Relaxed surfaces of Ga2GeO5 (P-6)

Miller indices refer to the conventional cell with roughly a = 11.0 Å, c = 5.9 Å. A slab's termination, or an adsorbate's site, needn't be the most stable one. Unless it was free, the lattice is the bulk crystal's, which may come from another functional.

A (10-10) slab (24 Ga, 12 Ge and 60 O atoms), relaxed in r2SCAN with the first 60 atoms held:
96
Lattice="6.041 0 0 0 11.0227 0 0 0 33.8963" pbc="T T F"
O 3.021 9.612 11.434
O 0 9.687 11.435
Ga 0 7.879 11.647
Ge 3.021 7.907 11.677
O 3.021 2.736 12.363
O 0 2.765 12.489
O 1.561 7.449 12.601
O 4.48 7.449 12.601
Ge 0 10.544 12.926
Ga 3.021 10.54 12.996
O 1.458 0.499 13.152
O 4.583 0.499 13.152
Ga 1.51 2.451 13.641
Ga 4.531 2.451 13.641
O 1.561 4.456 14.129
O 4.48 4.456 14.129
O 0 9.296 14.193
O 3.021 9.212 14.296
Ga 1.51 8.029 14.581
Ga 4.531 8.029 14.581
O 3.021 2.107 14.808
O 0 2.154 14.932
O 0 6.874 14.886
Ge 3.021 5.028 14.987
Ga 0 5.067 14.978
O 3.021 6.78 14.973
O 1.458 8.582 16.516
O 4.583 8.582 16.516
Ge 0 2.627 16.646
Ga 3.021 2.568 16.608
O 0 4.346 16.65
O 3.021 4.385 16.585
O 1.458 1.942 17.38
O 4.583 1.942 17.38
Ga 3.021 8.938 17.445
Ge 0 8.875 17.476
O 0 10.596 17.923
O 3.021 10.727 17.945
Ga 1.51 0.543 18.827
Ga 4.531 0.543 18.827
O 0 8.012 18.963
O 3.021 8.049 19.029
O 0 1.384 19.674
O 3.021 1.507 19.712
O 1.561 10.141 20.319
O 4.48 10.141 20.319
Ga 0 9.099 20.424
Ge 3.021 9.111 20.385
O 3.021 4.1 20.98
O 0 4.176 20.981
Ga 0 2.367 21.193
Ge 3.021 2.395 21.223
O 3.021 8.247 21.909
O 0 8.276 22.035
O 1.561 1.938 22.147
O 4.48 1.938 22.147
Ge 0 5.033 22.472
Ga 3.021 5.028 22.542
O 1.458 6.01 22.698
O 4.583 6.01 22.698
O 1.457 3.218 6.921
O 4.584 3.218 6.921
Ge 0 3.415 7.816
Ga 3.021 3.454 7.78
O 0 5.168 8.425
O 3.021 5.294 8.43
O 0 2.54 9.341
O 3.021 2.577 9.429
Ga 1.507 5.924 9.406
Ga 4.534 5.924 9.406
O 0 6.968 10.066
O 3.021 7.027 10.161
Ga 0 3.502 10.839
Ge 3.021 3.555 10.818
O 1.555 4.604 10.837
O 4.486 4.604 10.837
Ga 1.501 8.018 23.239
Ga 4.54 8.018 23.239
O 0 3.746 23.744
O 1.55 10.09 23.702
O 4.491 10.09 23.702
O 3.021 3.676 23.875
Ga 1.52 2.45 24.028
Ga 4.521 2.45 24.028
O 3.021 7.734 24.356
O 0 7.771 24.461
O 3.021 1.314 24.6
O 0 1.437 24.603
Ge 3.021 10.528 24.618
Ga 0 10.574 24.664
O 3.021 9.915 26.203
Ga 3.021 8.049 26.265
Ge 0 8.087 26.274
O 0 9.846 26.29
O 1.458 7.394 26.887
O 4.583 7.394 26.887

A (0001) slab (24 Ga, 12 Ge and 60 O atoms), relaxed in r2SCAN with the first 48 atoms held:
96
Lattice="11.0227 0 0 -5.5114 9.546 0 0 0 24.5629" pbc="T T F"
O 2.747 0.012 9.991
Ga 8.656 0.854 9.991
O 6.847 1.066 9.991
Ga 1.923 1.623 9.991
O 9.639 2.373 9.991
O 3.011 3.083 9.991
O 0.427 4.123 9.991
Ge 2.148 4.571 9.991
Ge -2.627 5.4 9.991
O 6.676 5.397 9.991
O -2.154 7.115 9.991
Ga 5.955 7.069 9.991
O 4.148 7.161 9.991
O 1.727 7.854 9.991
Ge 0.479 9.121 9.991
O -1.942 4.666 11.448
O 2.441 5.531 11.448
O -0.499 8.895 11.448
Ga -0.543 3.22 11.5
Ga 2.994 7.466 11.5
Ga -2.451 8.406 11.5
O 0.882 1.728 11.552
O -4.456 7.918 11.552
O 3.574 9.446 11.552
O 2.775 0.138 13.011
Ge 8.627 0.824 13.011
O 6.923 1.067 13.011
Ge 1.912 1.662 13.011
O 9.516 2.335 13.011
O 2.974 3.018 13.011
O 0.296 4.102 13.011
Ga 2.085 4.602 13.011
Ga -2.568 5.439 13.011
O 6.638 5.462 13.011
O 4.243 7.073 13.011
Ge 5.995 7.059 13.011
O -2.107 7.239 13.011
O 1.811 7.751 13.011
Ga 0.483 9.051 13.011
O 0.882 1.728 14.47
Ga -0.543 3.22 14.522
Ga 2.994 7.466 14.522
O -4.456 7.918 14.47
Ga -2.451 8.406 14.522
O 3.574 9.446 14.47
O -1.942 4.666 14.574
O 2.441 5.531 14.574
O -0.499 8.895 14.574
O 6.765 0.262 6.346
O 2.356 3.556 6.346
O 7.413 5.728 6.346
O -0.224 4.584 6.899
O 1.653 7.06 6.899
O -1.43 7.448 6.899
Ga 1.523 5.166 6.967
Ga -1.799 5.644 6.967
Ga 0.276 8.282 6.967
O 2.962 0.548 7.093
O 9.067 2.291 7.093
O 4.505 6.707 7.093
Ge 8.141 0.881 7.153
Ge 2.204 2.055 7.153
Ge 6.189 6.61 7.153
O 0.883 1.991 8.326
O -4.229 7.785 8.326
O 3.345 9.315 8.326
Ga -0.702 3.25 8.46
O -2.068 4.652 8.523
O 2.517 5.428 8.523
Ga 3.048 7.313 8.46
Ga -2.346 8.529 8.46
O -0.448 9.011 8.523
O 2.73 0.143 15.936
O 9.534 2.292 15.936
O 0.423 4.237 15.902
O -2.054 7.061 15.902
O 4.271 7.11 15.936
O 1.63 7.794 15.902
Ga 8.633 0.712 16.209
O 6.812 0.977 16.168
Ga 1.812 1.713 16.209
O 2.952 3.158 16.168
Ge 2.15 4.689 16.156
Ge -2.526 5.339 16.156
O 6.77 5.411 16.168
Ga 6.089 7.12 16.209
Ge 0.376 9.064 16.156
Ga -0.554 3.272 17.259
Ga 2.955 7.43 17.259
Ga -2.401 8.39 17.259
O -1.773 4.602 17.547
O 2.413 5.709 17.547
O -0.639 8.781 17.547
O 0.709 2.041 17.65
O -4.098 7.911 17.65
O 3.389 9.139 17.65

A (11-21) slab (36 Ga, 18 Ge and 90 O atoms), relaxed in r2SCAN with the first 71 atoms held:
144
Lattice="12.5696 0 0 -1.9298 12.4206 0 0 0 28.313" pbc="T T F"
Ga 7.765 4.114 11.302
O 12.08 0.43 11.369
O 4.804 11.78 11.435
O 0.759 7.164 11.517
O 8.215 5.943 11.698
O 4.593 9.028 11.714
O 9.866 9.878 11.727
Ga 1.421 3.412 11.927
Ga 6.056 10.267 11.878
O 7.518 11.535 12.022
Ge 4.779 3.024 12.097
Ga 6.936 1.023 12.225
O 5.982 4.327 12.32
O 10.903 5.555 12.268
O 7.331 8.712 12.341
O 3.357 6.421 12.448
O 3.243 3.574 12.735
O 5.343 1.599 12.882
Ga -0.054 6.249 12.859
O 8.751 3.878 13.036
Ga 3.731 8.163 13.048
Ge 8.935 9.163 12.987
Ge -0.046 0.6 13.074
O 1.11 4.842 13.2
O 0.912 2.065 13.334
Ga 9.216 5.808 13.337
O 8.236 1.113 13.541
O 9.692 7.726 13.643
O 2.145 8.881 13.581
O -1.219 11.612 13.707
O 5.937 10.731 13.819
Ga 7.508 11.963 13.915
O 11.014 0.785 13.996
Ga 2.874 5.107 13.964
Ga 6.196 4.738 14.141
Ge 8.336 2.705 14.307
O 8.733 10.349 14.308
O 7.483 6.079 14.424
O -0.165 7.308 14.375
O 4.858 8.173 14.553
O 4.612 5.365 14.75
O 6.828 3.232 14.945
Ge 1.393 7.999 14.851
O 10.244 5.653 14.975
Ga 10.397 10.824 15.043
Ga 1.35 2.338 15.113
Ge 5.158 9.843 15.114
O 2.488 6.642 15.201
O 2.414 3.819 15.441
Ga 10.668 7.504 15.373
O 9.637 2.749 15.506
O 3.663 10.554 15.588
O 2.13 0.847 15.799
O -1.451 9.333 15.77
O 7.496 12.417 15.785
Ga 10.889 1.236 15.95
Ga 4.325 6.801 15.999
O -0.219 2.504 16.094
Ge 7.683 6.413 16.168
Ga 9.839 4.412 16.297
O 1.237 8.944 16.34
O 8.885 7.716 16.391
O 10.234 12.101 16.413
O 6.26 9.811 16.52
O 6.146 6.963 16.807
Ga 2.849 9.639 16.93
O 8.246 4.988 16.953
Ge 1.198 0.132 17.058
Ge 2.857 3.989 17.146
O -0.915 7.267 17.107
Ga 6.634 11.552 17.12
Ga 6.189 7.884 7.316
O 7.144 9.378 7.334
O 6.831 6.218 7.403
O 1.66 5.672 7.724
O 4.453 7.872 7.848
Ga 3.23 6.387 8.166
O 4.407 5.002 8.392
O 0.401 2.737 8.597
Ga 0.752 4.568 8.821
Ge 5.983 5.548 8.791
O 6.098 0.687 8.88
Ge 7.729 9.652 8.974
O 3.699 10.193 9.167
O 8.637 11.122 9.229
O 6.814 4.127 9.444
Ga 6.3 2.349 9.503
O -0.782 5.312 9.489
O 8.495 8.209 9.588
O 3.061 7.299 9.84
Ga 4.509 8.649 9.783
Ge 3.765 11.71 9.916
O 5.942 6.856 10.035
O 6.242 9.717 9.983
Ga 0.036 1.9 10.117
Ga 3.347 1.185 10.376
O 4.543 2.608 10.366
O 9.427 3.845 10.395
O 2.073 12.013 10.388
O 1.907 4.703 10.504
Ge 10.932 4.538 10.762
O 1.787 1.802 10.878
Ga 7.505 7.428 10.897
O 7.358 2.265 11.001
Ga 9.045 11.318 10.973
Ge 2.214 6.374 11.061
O -0.46 3.22 11.336
O 3.743 5.448 17.314
O 4.045 8.264 17.285
Ga -0.435 9.177 17.374
O 0.04 11.091 17.603
O 11.155 4.428 17.686
O 3.761 2.644 17.847
Ga -0.06 3.008 17.844
O 5.177 12.35 17.825
Ga 5.804 8.541 17.9
O 10.835 1.736 18.105
O 1.386 3.997 18.16
Ga 9.141 8.05 18.244
O 1.03 1.305 18.397
Ge 11.312 6.068 18.384
O 2.765 10.697 18.477
O 10.498 9.303 18.577
O 7.781 11.551 18.66
Ga 2.879 1.56 18.885
O 7.478 8.553 18.897
O 9.774 6.535 19.03
Ge 4.312 11.356 18.986
O 0.705 9.09 19.054
Ge 9.982 0.753 19.195
O 5.437 9.955 19.195
Ga 0.798 11.018 19.376
O -0.012 6.153 19.607
O 3.444 0.218 19.825
Ga 7.357 9.985 20.115
Ga -0.005 7.844 20.157
Ge 10.654 9.889 20.326
O -0.787 11.185 20.342
O 4.299 12.304 20.471
O 9.118 1.171 20.59
O 9.048 10.21 20.793
Ga 5.954 12.264 21.107
O -1.212 8.534 21.245
O 6.621 10.745 21.614

A (11-22) slab (48 Ga, 24 Ge and 120 O atoms), relaxed in r2SCAN with the first 77 atoms held:
192
Lattice="12.5696 0 0 0 19.092 0 0 0 24.7319" pbc="T T F"
O 0.062 13.561 10.376
Ga 12.064 1.14 10.627
Ga 5.837 2.08 10.595
O 8.929 5.444 10.623
Ga 5.779 10.686 10.627
Ga 12.122 11.626 10.596
Ga 8.765 0.495 10.713
Ga 2.514 2.477 10.694
Ge 2.483 9.971 10.711
Ge 8.764 12.033 10.713
O 2.529 14.969 10.686
O 11.589 9.646 10.829
O 5.307 14.425 10.826
O 5.353 0.1 10.919
O 11.642 4.879 10.918
O 1.882 4.149 11.041
O 8.2 13.63 11.022
O 1.732 8.48 11.123
O 7.951 18.025 11.159
O 1.389 11.238 11.311
O 7.6 1.795 11.351
Ge 7.512 7.884 11.399
Ga 1.217 17.469 11.405
Ga 7.36 4.944 11.483
Ga 10.39 6.326 11.545
O 4.042 10.197 11.519
Ge 1.02 14.521 11.513
Ga 4.105 15.872 11.544
O 10.377 0.651 11.611
O 6.754 9.408 11.815
O 0.495 19.08 11.801
Ge 0.374 4.146 11.867
O 6.58 6.528 11.91
Ga 6.607 13.653 11.895
O 0.263 16.009 11.928
Ga 0.146 8.692 11.992
Ge 6.456 18.268 11.978
O 12.529 2.431 12.094
O 6.202 11.853 12.117
O 9.116 7.818 12.184
O 8.964 11.174 12.268
O 2.88 17.364 12.274
O 2.728 1.628 12.357
O 5.677 16.757 12.405
O 5.467 2.473 12.52
O 11.853 7.173 12.464
O 11.835 11.931 12.474
O 1.463 13.561 12.932
O 7.799 4.015 13.024
Ga 7.289 2.08 13.244
Ga 1.003 11.626 13.244
Ga 0.945 1.14 13.275
O 10.266 5.423 13.334
Ga 7.231 10.686 13.276
Ga 10.251 12.023 13.343
O 4.096 14.99 13.272
Ge 10.22 0.425 13.36
Ge 3.931 2.487 13.362
Ga 3.931 10.041 13.362
O 6.756 0.1 13.478
O 0.474 4.879 13.474
O 0.52 9.646 13.567
O 6.809 14.425 13.567
O 3.367 4.084 13.671
O 9.618 13.695 13.689
O 3.117 8.479 13.808
O 9.468 18.026 13.771
O 9.125 1.692 13.96
O 2.767 11.341 14
Ge 2.679 17.43 14.048
Ga 8.953 7.923 14.054
Ga 2.526 14.49 14.132
O 11.778 0.651 14.168
Ge 8.756 4.975 14.162
Ga 11.841 6.326 14.193
Ga 5.557 15.872 14.193
O 5.544 10.197 14.26
O 5.682 11.032 7.039
O 12.202 1.434 7.097
O 8.73 11.941 7.117
O 2.431 2.478 7.233
O 11.299 13.181 7.481
O 5.143 3.65 7.592
Ga 7.126 11.93 7.82
O 4.262 0.38 7.96
Ga 4.063 2.189 7.99
Ge 0.881 2.403 7.953
Ga 10.291 11.74 7.966
O 9.978 4.895 8.145
O 7.158 5.884 8.143
O 0.909 15.57 8.089
Ga 10.884 0.909 8.204
O 10.256 9.86 8.208
O 0.262 3.978 8.294
Ga 4.5 10.574 8.253
O 6.488 13.596 8.304
O 3.693 14.369 8.299
Ge 7.306 0.226 8.372
O 0.076 8.358 8.429
Ga 0.924 9.892 8.352
O 6.516 17.843 8.41
Ga 12.018 14.263 8.649
O 9.051 0.33 8.737
Ge 5.793 4.812 8.674
O 6.682 1.709 8.839
O 0.139 11.365 8.823
Ga 8.898 6.121 8.896
O 2.717 10.029 8.886
Ga 2.627 15.713 8.946
Ge 12.459 16.977 8.888
O 4.795 6.232 9.039
Ga 6.008 7.557 8.965
Ga 11.246 4.135 9.128
O 11.178 15.869 9.144
O 11.694 18.6 9.131
Ge 11.105 8.803 9.246
Ge 5.021 13.676 9.167
Ga 4.784 18.329 9.206
O 5.321 9.245 9.288
O 1.151 1.656 9.641
O 10.906 2.201 9.55
O 4.634 11.924 9.599
O 1.463 17.414 9.602
O 10.387 7.281 9.742
O 7.712 7.832 9.653
O 7.485 11.219 9.73
O 4.062 16.769 9.773
O 4.121 2.423 9.899
O 10.323 12.06 9.942
O 6.323 4.025 10.248
O 8.235 9.51 14.416
O 2.049 19.006 14.446
Ga 1.774 4.153 14.528
Ge 8.097 13.616 14.463
O 1.668 16.108 14.469
O 8.018 6.447 14.644
Ge 1.608 8.717 14.573
Ga 7.866 18.245 14.599
O 1.301 2.382 14.705
O 7.723 11.928 14.71
O 4.112 1.659 14.941
O 0.864 7.191 14.974
O 10.567 7.661 15.024
O 7.071 16.702 15.017
O 10.528 11.438 15.115
O 4.144 17.012 15.061
O 7.114 2.158 15.294
O 0.714 12.026 15.48
O 11.526 14.293 15.5
O 9.215 4.084 15.65
Ga 8.929 2.093 15.779
Ga 2.464 11.432 15.841
Ga 2.179 1.231 15.933
Ga 8.543 10.546 15.942
O 2.902 14.234 15.944
Ge 11.623 12.585 15.975
O 5.502 14.998 16.021
Ga 11.81 0.773 16.149
O 12.021 5.404 16.061
O 1.98 9.538 16.132
Ge 5.418 10.31 16.105
O 8.26 14.263 16.121
Ga 5.517 1.868 16.193
O 2.323 4.833 16.18
O 8.45 18.875 16.285
Ge 3.875 15.614 16.395
Ga 10.314 5.192 16.624
O 4.106 11.422 16.568
Ga 7.175 15.725 16.647
O 10.435 1.872 16.685
O 4.853 8.741 16.743
Ga 10.123 14.521 16.67
Ge 3.506 3.743 16.791
O 5.205 3.676 16.756
Ga 0.635 6.764 16.831
Ge 10.437 8.059 16.829
Ge 9.691 17.784 16.804
O 11.3 18.155 16.784
O 0.815 0.651 16.916
O 6.929 10.606 16.853
Ga 3.185 8.35 17.027
O 9.571 9.511 17.054
O 9.333 16.16 17.221
O 5.395 0.46 17.295
O 2.905 2.259 17.337
O 9.639 6.581 17.474
O 12.051 8.019 17.454
O 10.704 12.919 17.477
Ga 5.313 17.837 17.608
O 2.215 7.06 17.684
O 3.844 16.706 17.732
O 6.763 16.862 17.967

A (11-21) slab (36 Ga, 18 Ge and 90 O atoms), relaxed in r2SCAN with the first 71 atoms held:
144
Lattice="12.5696 0 0 -1.9298 12.4206 0 0 0 28.313" pbc="T T F"
Ga 7.765 4.114 11.302
O 12.08 0.43 11.369
O 4.804 11.78 11.435
O 0.759 7.164 11.517
O 8.215 5.943 11.698
O 4.593 9.028 11.714
O 9.866 9.878 11.727
Ga 1.421 3.412 11.927
Ga 6.056 10.267 11.878
O 7.518 11.535 12.022
Ge 4.779 3.024 12.097
Ga 6.936 1.023 12.225
O 5.982 4.327 12.32
O 10.903 5.555 12.268
O 7.331 8.712 12.341
O 3.357 6.421 12.448
O 3.243 3.574 12.735
O 5.343 1.599 12.882
Ga -0.054 6.249 12.859
O 8.751 3.878 13.036
Ga 3.731 8.163 13.048
Ge 8.935 9.163 12.987
Ge -0.046 0.6 13.074
O 1.11 4.842 13.2
O 0.912 2.065 13.334
Ga 9.216 5.808 13.337
O 8.236 1.113 13.541
O 9.692 7.726 13.643
O 2.145 8.881 13.581
O -1.219 11.612 13.707
O 5.937 10.731 13.819
Ga 7.508 11.963 13.915
O 11.014 0.785 13.996
Ga 2.874 5.107 13.964
Ga 6.196 4.738 14.141
Ge 8.336 2.705 14.307
O 8.733 10.349 14.308
O 7.483 6.079 14.424
O -0.165 7.308 14.375
O 4.858 8.173 14.553
O 4.612 5.365 14.75
O 6.828 3.232 14.945
Ge 1.393 7.999 14.851
O 10.244 5.653 14.975
Ga 10.397 10.824 15.043
Ga 1.35 2.338 15.113
Ge 5.158 9.843 15.114
O 2.488 6.642 15.201
O 2.414 3.819 15.441
Ga 10.668 7.504 15.373
O 9.637 2.749 15.506
O 3.663 10.554 15.588
O 2.13 0.847 15.799
O -1.451 9.333 15.77
O 7.496 12.417 15.785
Ga 10.889 1.236 15.95
Ga 4.325 6.801 15.999
O -0.219 2.504 16.094
Ge 7.683 6.413 16.168
Ga 9.839 4.412 16.297
O 1.237 8.944 16.34
O 8.885 7.716 16.391
O 10.234 12.101 16.413
O 6.26 9.811 16.52
O 6.146 6.963 16.807
Ga 2.849 9.639 16.93
O 8.246 4.988 16.953
Ge 1.198 0.132 17.058
Ge 2.857 3.989 17.146
O -0.915 7.267 17.107
Ga 6.634 11.552 17.12
Ga 6.275 7.92 7.339
O 7.227 9.411 7.322
O 6.799 6.217 7.374
O 1.608 6.197 7.692
O 4.527 8.032 7.842
Ga 3.305 6.63 8.141
O 4.332 5.137 8.339
Ge 5.951 5.568 8.778
O 6.024 0.706 8.88
Ga 0.695 5.485 9.007
Ge 7.762 9.673 8.985
O 3.643 10.253 9.183
O 8.674 11.129 9.239
O 11.562 5.318 9.35
O 6.76 4.133 9.402
Ga 6.261 2.36 9.506
O 8.467 8.19 9.572
Ga 4.537 8.765 9.795
O 3.078 7.437 9.854
Ga -0.139 1.773 10.044
O 5.942 6.86 10.021
O 6.247 9.757 9.96
Ge 3.719 11.753 9.958
Ga 3.294 1.225 10.377
O 4.508 2.64 10.361
O 9.401 3.841 10.352
O 1.854 4.895 10.4
O 2.027 12.059 10.45
O 1.724 1.991 10.615
Ge 10.878 4.542 10.779
Ga 7.495 7.429 10.918
O 7.338 2.272 10.981
Ga 9.048 11.325 10.999
Ge 2.281 6.495 11.09
O -0.413 3.295 11.15
O 3.739 5.463 17.301
O 4.04 8.252 17.251
Ga -0.461 9.171 17.409
O 0.035 11.082 17.589
O 11.152 4.449 17.655
O 5.056 12.235 17.669
O 3.791 2.679 17.854
Ga -0.123 2.929 17.878
Ga 5.795 8.559 17.915
O 10.895 1.705 17.956
O 1.349 3.973 18.084
Ga 9.121 8.077 18.281
O 1.097 1.304 18.378
Ge 11.298 6.064 18.388
O 2.73 10.659 18.479
O 10.502 9.316 18.59
O 7.777 11.541 18.615
O 7.453 8.586 18.846
Ga 2.917 1.557 18.878
O 9.765 6.548 19.024
O 0.706 9.06 19.027
Ge 4.293 11.343 18.961
O 5.382 9.925 19.207
Ge 10.415 0.665 19.33
Ga 0.837 10.991 19.348
O -0.01 6.149 19.592
O 3.456 0.2 19.805
Ga 7.384 10.13 19.993
O 9.032 1.419 20.134
Ga 0.009 7.832 20.167
O 11.677 0.258 20.4
Ge 10.623 9.874 20.374
O -0.735 11.11 20.378
O 4.29 12.354 20.383
Ga 7.947 0.169 20.81
O 8.99 9.785 20.837
O -1.142 8.552 21.28
O 6.72 11.084 21.405

A (10-11) slab (48 Ga, 24 Ge and 120 O atoms), relaxed in r2SCAN with the first 74 atoms held:
192
Lattice="12.5696 0 0 2.9034 19.8133 0 0 0 24.1494" pbc="T T F"
Ga 7.883 1.706 10.291
O 1.976 7.652 10.276
Ga 3.049 11.612 10.291
O 9.713 17.558 10.276
Ga 13.294 9.213 10.493
Ga 8.46 19.12 10.493
O 4.785 6.981 10.59
O 12.522 16.887 10.59
O 4.283 0.915 10.711
Ga 8.74 4.868 10.713
Ga 5.417 5.277 10.703
O 12.019 10.821 10.711
Ga 3.907 14.774 10.713
Ga 13.154 15.184 10.703
Ga 10.263 7.865 10.803
O 9.484 9.506 10.791
Ga 5.43 17.771 10.803
O 4.651 19.412 10.791
Ga 2.398 3.971 10.996
Ga 10.134 13.877 10.996
O 7.02 0.369 11.153
O 2.187 10.275 11.153
Ga 11.668 3.372 11.251
Ga 6.835 13.279 11.251
Ge 3.277 7.198 11.387
Ge 11.014 17.105 11.387
O 10.504 4.795 11.518
O 5.67 14.702 11.518
O 8.256 3.047 11.555
O 3.423 12.953 11.555
O 10.854 1.986 12.098
O 0.711 3.763 12.075
O 2.862 5.607 12.064
O 6.021 11.893 12.098
O 8.447 13.669 12.075
O 10.599 15.514 12.064
O 3.398 3.174 12.435
O 11.134 13.081 12.435
Ga 4.12 1.516 12.484
O 5.631 4.903 12.532
O 8.371 5.761 12.463
O 10.702 7.382 12.537
O 13.169 8.821 12.459
Ga 11.857 11.423 12.484
O 13.368 14.81 12.532
O 3.537 15.667 12.463
O 5.869 17.289 12.537
O 8.336 18.728 12.459
O 3.377 8.335 12.739
O 11.114 18.242 12.739
Ge 9.359 2.439 12.823
Ge 4.526 12.346 12.823
Ga 7.008 0.014 13.045
Ga 2.175 9.921 13.045
O 6.271 7.621 13.141
O 14.007 17.528 13.141
O 5.784 1.647 13.349
Ga 10.192 5.576 13.266
Ge 6.834 5.999 13.271
O 13.52 11.554 13.349
Ga 5.359 15.483 13.266
Ge 14.571 15.906 13.271
O 3.167 0.249 13.378
Ge 11.66 8.611 13.376
O 10.903 10.155 13.378
Ge 6.827 18.518 13.376
Ga 3.849 4.679 13.548
Ga 11.585 14.585 13.548
O 8.58 1.098 13.638
O 3.747 11.004 13.638
Ge 13.123 4.013 13.82
Ge 8.29 13.919 13.82
Ga 4.677 7.877 13.977
Ga 12.414 17.783 13.977
O 13.937 11.128 6.017
O 6.371 1.312 6.054
O 8.099 5.656 7.345
O 6.411 11.692 7.289
O 5.54 4.157 7.437
O 10.3 7.706 7.416
O 3.103 15.602 7.376
O 5.517 17.325 7.362
O 2.808 3.3 7.516
O 13.209 13.929 7.498
O 8.392 16.932 7.544
O 0.282 1.742 7.598
O 13.169 6.889 7.567
Ge 13.838 11.03 7.632
O 7.864 11.624 7.551
O 10.332 13.263 7.585
Ga 0.963 0.112 7.739
Ge 6.184 1.122 7.654
Ga 8.622 9.92 7.809
O 3.04 18.385 7.924
O 3.464 6.094 8.047
O 7.757 8.414 7.984
O 11.205 15.985 8.035
Ge 3.973 4.44 8.109
Ge 8.849 7.004 8.094
Ga 11.959 8.054 8.079
Ge 11.64 14.312 8.122
Ge 3.992 16.895 8.078
Ga 7.052 17.952 8.074
Ga 7.168 4.316 8.185
O 10.318 10.364 8.241
Ga 2.329 14.165 8.201
O 2.751 0.217 8.252
Ga 1.258 3.08 8.456
O 13.2 9.664 8.542
Ga 8.815 13.151 8.615
O 8.47 19.606 8.579
Ga 1.818 6.379 8.745
Ge 5.486 12.362 8.75
Ga 9.569 16.355 8.727
O 6.951 2.289 8.797
O 2.07 12.125 8.785
Ge 10.26 2.522 8.947
O 4.325 13.699 8.914
O 9.158 3.84 8.974
O 9.482 1.099 9.444
O 11.794 3.088 9.453
O 1.361 4.708 9.542
O 4.652 11.066 9.536
O 6.992 13.025 9.46
O 9.081 14.742 9.625
Ge 2.708 0.741 9.93
O 9.234 6.627 9.851
O 4.364 16.546 9.862
O 4.145 4.152 9.95
O 7.028 4.936 9.965
O 11.859 8.083 9.961
Ge 10.407 10.704 9.96
O 11.847 14.057 9.967
O 2.18 14.793 9.981
O 7.026 17.995 9.954
O 1.906 2.287 10.098
O 9.569 12.227 10.144
O 9.672 3.74 14.036
O 12.1 5.471 13.956
O 4.886 13.615 14.032
O 7.209 15.366 13.958
O 2.086 4.507 14.502
O 9.764 14.734 14.477
O 3.985 6.147 14.739
O 11.777 16.154 14.731
O 9.942 6.664 14.781
O 7.632 12.665 14.762
O 9.756 18.442 14.798
O 12.372 2.899 14.881
O 7.167 5.734 15.031
O 11.935 8.215 15.043
O 14.672 15.521 15.019
O 4.911 16.276 14.999
O 6.858 17.934 15.032
O 2.486 9.461 15.058
Ge 13.361 11.984 15.132
O 12.471 13.593 15.125
Ga 9.844 16.529 15.088
Ge 5.762 1.822 15.2
O 4.94 3.401 15.293
Ga 8.929 0.792 15.549
Ga 3.602 11.113 15.521
O 12.477 18.842 15.494
Ga 10.746 3.285 15.627
Ga 11.731 6.371 15.558
Ga 6.003 13.072 15.616
O 5.405 8.183 15.703
Ga 6.805 16.026 15.715
Ga 2.348 5.828 15.827
Ga 13.463 8.944 15.811
O 2.321 12.391 15.805
Ga 3.413 16.685 15.794
O 7.33 1.679 15.901
Ga 8.314 18.657 15.93
O 12.71 10.634 16.044
Ga 13.043 15.176 15.956
O 4.873 0.564 16.057
Ga 8.971 5.957 16.103
O 5.153 11.585 16.211
Ge 6.429 6.927 16.329
O 13.543 6.968 16.264
O 10.1 1.835 16.388
O 8.559 16.777 16.427
O 10.624 4.995 16.52
O 6.339 14.555 16.626
Ga 4.613 4.579 16.66
O 2.615 17.838 16.797
O 8.017 7.154 17.05
O 2.961 4.868 17.203
O 12.945 16.246 17.333
O 5.762 5.708 17.384
Ge 13.445 18.04 17.383
